Relaxed structures: Pmc21 AlGaN2(010) [wurtzite (10-10)] on I41/amd GdVO4(110)

2 cells of AlGaN2(010) on 1 of GdVO4(110), with [101] along [1-1-1]; the film is strained by +0.5% and −0.5% in the plane and +0.1% along its normal. The learned potential PET-MAD placed the film on the substrate, for up to three pairs of terminations. DFT then relaxed up to 6 Å on each side of the interface, with the rest of the substrate held and the rest of the film rigid, and the same atoms of each slab alone.

The interface (16 Al, 16 Ga, 8 Gd, 32 N, 32 O and 8 V atoms), relaxed in r2SCAN+rVV10:
112
Lattice="5.9665 0 0 -2.6229 5.3591 0 0 0 56" pbc="T T F"
O 4.64 1.228 7.489
O -1.287 4.131 7.482
V -1.312 2.681 8.352
Gd 2.981 0.001 8.58
O 3.217 2.307 9.299
O 0.118 3.055 9.309
O 1.381 0.425 10.049
O 1.958 4.939 10.054
Gd 1.672 2.68 10.913
V 0 0.001 10.965
O -0.196 1.412 11.886
O 3.544 3.944 11.88
O 2.791 1.422 12.511
O 0.555 3.936 12.513
V 2.983 0 13.439
Gd -1.311 2.68 13.439
O 4.351 0.434 14.369
O -1.007 4.925 14.369
O 0.304 2.246 15.039
O 3.039 3.113 15.039
Gd 0 0 15.97
V 1.672 2.68 15.97
O 1.883 1.261 16.9
O 1.46 4.098 16.9
O 4.867 1.261 17.57
O -1.523 4.099 17.57
Gd 2.983 0 18.501
V -1.311 2.68 18.501
O 3.288 2.246 19.431
O 0.056 3.113 19.431
O 1.367 0.434 20.101
O 1.976 4.925 20.101
V 0 0 21.032
Gd 1.672 2.68 21.032
O 3.54 3.925 21.946
O -0.196 1.406 21.967
O 2.827 1.408 22.606
O 0.629 3.873 22.711
Gd 4.602 2.733 23.537
V 0.411 5.356 23.562
O -1.028 4.957 24.35
O 4.432 0.471 24.45
O 3.578 3.046 25.503
Gd 3.265 5.173 26.175
O 1.804 1.066 26.423
V 2.881 2.17 26.932
O 1.696 3.735 27.01
O 4.48 1.31 27.22
N -1.877 5.108 28.725
Ga 1.022 3.468 28.767
Ga 5.141 0.823 28.938
N 2.624 2.333 28.859
Al 2.124 0.689 29.616
Al 3.891 3.499 29.639
N -0.436 2.548 29.68
N 1.134 5.115 29.734
N 1.64 1.105 31.417
N 3.323 3.788 31.43
Al 0.068 2.138 31.469
Al 1.719 4.786 31.487
N 4.7 1.087 32.316
Ga 3.029 2.104 32.345
N 0.396 3.765 32.349
Ga -1.269 4.794 32.362
Ga 5.179 0.773 34.187
N 2.548 2.419 34.219
Ga 0.885 3.453 34.187
N -1.747 5.099 34.219
Al 2.201 0.773 35.086
N -0.493 2.446 35.123
Al 3.873 3.452 35.086
N 1.179 5.125 35.123
N 1.654 1.107 36.856
Al 0.053 2.113 36.895
N 3.325 3.787 36.856
Al 1.725 4.793 36.895
N 4.695 1.08 37.761
Ga 3.031 2.114 37.794
N 0.4 3.76 37.761
Ga -1.264 4.793 37.794
Ga 5.179 0.773 39.625
Ga 0.885 3.453 39.625
N 2.548 2.419 39.657
N -1.747 5.099 39.657
Al 2.201 0.773 40.524
Al 3.873 3.452 40.524
N -0.493 2.446 40.561
N 1.179 5.125 40.561
N 1.654 1.107 42.294
Al 0.053 2.113 42.333
N 3.325 3.787 42.294
Al 1.725 4.793 42.333
N 4.695 1.08 43.199
Ga 3.031 2.114 43.232
N 0.4 3.76 43.199
Ga -1.264 4.793 43.232
Ga 5.166 0.783 45.071
N 2.537 2.421 45.091
Ga 0.871 3.463 45.071
N -1.758 5.1 45.091
Al 2.206 0.767 45.912
Al 3.878 3.446 45.912
N -0.493 2.453 45.995
N 1.179 5.132 45.995
N 1.639 1.121 47.732
N 3.311 3.801 47.732
Al 0.04 2.12 47.838
Al 1.712 4.8 47.838
Ga 3.173 2.024 48.385
Ga -1.122 4.704 48.385
N 4.697 1.075 48.594
N 0.402 3.755 48.594

The strained slab of Pmc21 AlGaN2(010) [wurtzite (10-10)] alone (16 Al, 16 Ga and 32 N atoms), relaxed in r2SCAN+rVV10:
64
Lattice="5.9665 0 0 -2.6229 5.3591 0 0 0 33.6" pbc="T T F"
N 2.532 2.418 6.916
N -1.762 5.097 6.916
Ga 5.304 0.689 7.112
Ga 1.009 3.368 7.112
Al 2.172 0.781 7.666
Al 3.844 3.461 7.666
N -0.521 2.461 7.774
N 1.151 5.141 7.775
N 1.646 1.11 9.518
N 3.318 3.789 9.518
Al 0.051 2.104 9.591
Al 1.722 4.784 9.591
N 4.68 1.077 10.419
Ga 3.015 2.117 10.436
N 0.386 3.757 10.419
Ga -1.28 4.797 10.436
Ga 5.173 0.77 12.279
N 2.542 2.416 12.311
Ga 0.878 3.449 12.279
N -1.753 5.095 12.311
Al 2.195 0.77 13.178
N -0.499 2.443 13.215
Al 3.867 3.449 13.178
N 1.172 5.122 13.215
N 1.648 1.104 14.948
N 3.319 3.784 14.948
Al 0.047 2.11 14.986
Al 1.718 4.79 14.986
N 4.689 1.077 15.854
Ga 3.025 2.111 15.886
N 0.394 3.757 15.854
Ga -1.27 4.79 15.886
Ga 5.173 0.77 17.717
N 2.542 2.416 17.749
Ga 0.878 3.449 17.717
N -1.753 5.095 17.749
Al 2.195 0.77 18.616
Al 3.867 3.449 18.616
N -0.499 2.443 18.653
N 1.172 5.122 18.653
N 1.648 1.104 20.386
Al 0.047 2.11 20.424
N 3.319 3.784 20.386
Al 1.718 4.79 20.424
N 4.689 1.077 21.291
Ga 3.025 2.111 21.324
N 0.394 3.757 21.291
Ga -1.27 4.79 21.324
Ga 5.159 0.78 23.163
N 2.531 2.418 23.183
Ga 0.865 3.46 23.163
N -1.764 5.097 23.183
Al 2.2 0.764 24.004
Al 3.872 3.443 24.004
N -0.499 2.449 24.087
N 1.173 5.129 24.087
N 1.633 1.118 25.824
N 3.304 3.797 25.824
Al 0.034 2.117 25.93
Al 1.706 4.796 25.93
Ga 3.167 2.021 26.477
Ga -1.128 4.701 26.477
N 4.691 1.072 26.686
N 0.396 3.751 26.686
